Relaxed structures: GaAs0.1875Sb0.8125/In0.5625Al0.4375As on In0.8125Ga0.1875As(001)

Each layer is strained to the substrate's lattice, and an alloy is one quasirandom cell.

Bulk GaAs0.1875Sb0.8125, strained in its (001) plane (3 As, 16 Ga and 13 Sb atoms), relaxed in r2SCAN+rVV10:
32
Lattice="8.4924 0 0 0 8.4924 0 0 0 12.0782" pbc="T T T"
Ga 0.02 4.247 0.729
Ga 0.095 0.003 0.84
Ga 4.227 4.232 0.751
Ga 4.146 0.019 0.86
As 2.104 0.023 2.296
Sb 6.383 0.016 2.29
Sb 2.108 4.233 2.29
Sb 6.386 4.225 2.29
Ga 2.118 6.467 3.692
Ga 2.039 2.035 3.781
Ga 6.37 6.384 3.798
Ga 6.471 2.099 3.881
As 0.041 2.081 5.284
Sb 4.223 2.09 5.287
Sb 0.033 6.393 5.281
Sb 4.21 6.405 5.284
Ga 0.024 4.144 6.685
Ga 0.088 0.084 6.788
Ga 4.232 4.246 6.771
Ga 4.148 0.005 6.876
As 2.101 0.018 8.273
Sb 6.382 0.016 8.278
Sb 2.107 4.232 8.278
Sb 6.391 4.23 8.279
Ga 2.12 2.028 9.727
Ga 2.105 6.468 9.709
Ga 6.368 2.104 9.84
Ga 6.384 6.389 9.818
Sb 0.034 2.089 11.323
Sb 4.208 2.089 11.322
Sb 0.035 6.407 11.325
Sb 4.21 6.406 11.324

Bulk In0.5625Al0.4375As, strained in its (001) plane (7 Al, 16 As and 9 In atoms), relaxed in r2SCAN+rVV10:
32
Lattice="8.4924 0 0 0 8.4924 0 0 0 11.5512" pbc="T T T"
Al 4.282 4.279 0.769
In 8.457 4.28 0.776
In 4.282 8.455 0.778
In 8.454 8.451 0.784
As 2.222 4.36 2.141
As 6.269 4.247 2.257
As 2.123 8.385 2.284
As 6.366 0 2.399
In 2.139 2.175 3.636
Al 6.352 2.172 3.645
Al 2.139 6.32 3.626
Al 6.352 6.322 3.636
As -0.001 6.255 4.938
As 4.246 6.268 4.966
As 4.356 2.22 5.08
As 8.383 2.229 5.051
Al 4.278 4.28 6.441
Al 8.46 4.278 6.435
In 4.281 8.456 6.446
In 8.453 8.455 6.441
As 2.123 4.249 7.711
As 6.369 4.362 7.826
As 2.13 0.004 7.914
As 6.357 8.39 8.03
In 2.146 2.185 9.358
In 6.35 2.183 9.361
In 2.145 6.313 9.356
Al 6.354 6.32 9.358
As 8.386 6.356 10.741
As 4.36 6.256 10.829
As 0.003 2.127 10.858
As 4.248 2.23 10.946

A superlattice of the two layers (11 Al, 29 As, 24 Ga, 13 In and 19 Sb atoms), relaxed in r2SCAN:
96
Lattice="8.4924 0 0 0 8.4924 0 0 0 35.4627" pbc="T T T"
Ga 8.47 4.263 0.708
Ga 0.069 8.48 0.749
Ga 4.172 0.014 0.831
Ga 4.266 4.237 0.769
As 2.091 0.025 2.217
Sb 2.097 4.227 2.239
Sb 6.398 0.001 2.27
Sb 6.395 4.242 2.323
Ga 2.11 6.47 3.634
Ga 2.032 2.031 3.732
Ga 6.377 6.397 3.811
Ga 6.482 2.089 3.859
As 0.049 2.076 5.264
Sb 4.218 2.085 5.251
Sb 0.05 6.396 5.267
Sb 4.193 6.411 5.256
Ga 0.03 4.141 6.668
Ga 4.226 4.244 6.742
Ga 0.094 0.083 6.775
Ga 4.141 0.008 6.852
As 2.102 0.019 8.26
Sb 6.38 0.015 8.258
Sb 2.107 4.232 8.267
Sb 6.39 4.231 8.259
Ga 2.116 2.025 9.715
Ga 2.103 6.473 9.701
Ga 6.37 2.103 9.826
Ga 6.387 6.391 9.809
Sb 0.037 2.079 11.322
Sb 4.203 2.087 11.302
Sb 0.037 6.418 11.329
Sb 4.208 6.409 11.314
Ga 0.033 4.245 12.795
Ga 4.212 4.229 12.809
Ga 4.144 0.025 12.929
Ga 0.092 0.007 12.951
Sb 6.38 4.212 14.317
As 2.125 0.025 14.4
Sb 6.357 0.024 14.387
Sb 2.111 4.233 14.378
Ga 6.338 6.348 15.835
Ga 2.147 6.465 15.801
Ga 2.054 2.041 15.897
Ga 6.448 2.131 15.962
As 0.018 2.084 17.338
Sb 8.49 6.401 17.293
Sb 4.234 2.177 17.43
Sb 4.244 6.307 17.399
In 0.003 4.177 18.935
In 8.465 0.06 19.038
Al 4.241 4.252 19.061
In 4.275 8.478 19.126
As 2.19 4.321 20.428
As 6.304 4.229 20.466
As 2.1 8.414 20.596
As 6.394 0.019 20.684
Al 6.36 2.184 21.925
Al 2.116 6.315 21.889
Al 6.378 6.311 21.879
In 2.135 2.175 21.971
As 8.488 6.247 23.224
As 4.252 6.259 23.205
As 4.372 2.224 23.373
As 8.371 2.233 23.358
Al 4.282 4.289 24.717
Al 8.458 4.281 24.73
In 4.286 8.441 24.72
In 8.449 8.449 24.735
As 2.128 4.255 25.994
As 6.366 4.368 26.112
As 2.135 0.004 26.207
As 6.353 8.387 26.327
In 2.149 2.196 27.654
In 6.352 2.191 27.654
In 2.147 6.308 27.654
Al 6.354 6.314 27.65
As 8.382 6.335 29.037
As 4.367 6.239 29.124
As 0.002 2.145 29.164
As 4.253 2.246 29.248
In 8.451 8.442 30.608
In 4.286 8.451 30.594
Al 4.292 4.284 30.651
In 8.443 4.286 30.671
As 2.23 4.379 32.019
As 2.129 8.369 32.084
As 6.259 4.255 32.193
As 6.36 8.486 32.215
In 2.143 2.146 33.433
Al 6.347 2.116 33.516
Al 2.155 6.354 33.494
Al 6.341 6.379 33.537
As 0.017 6.369 34.809
As 4.317 2.107 34.927
As 8.419 2.124 34.874
As 4.231 6.387 34.904
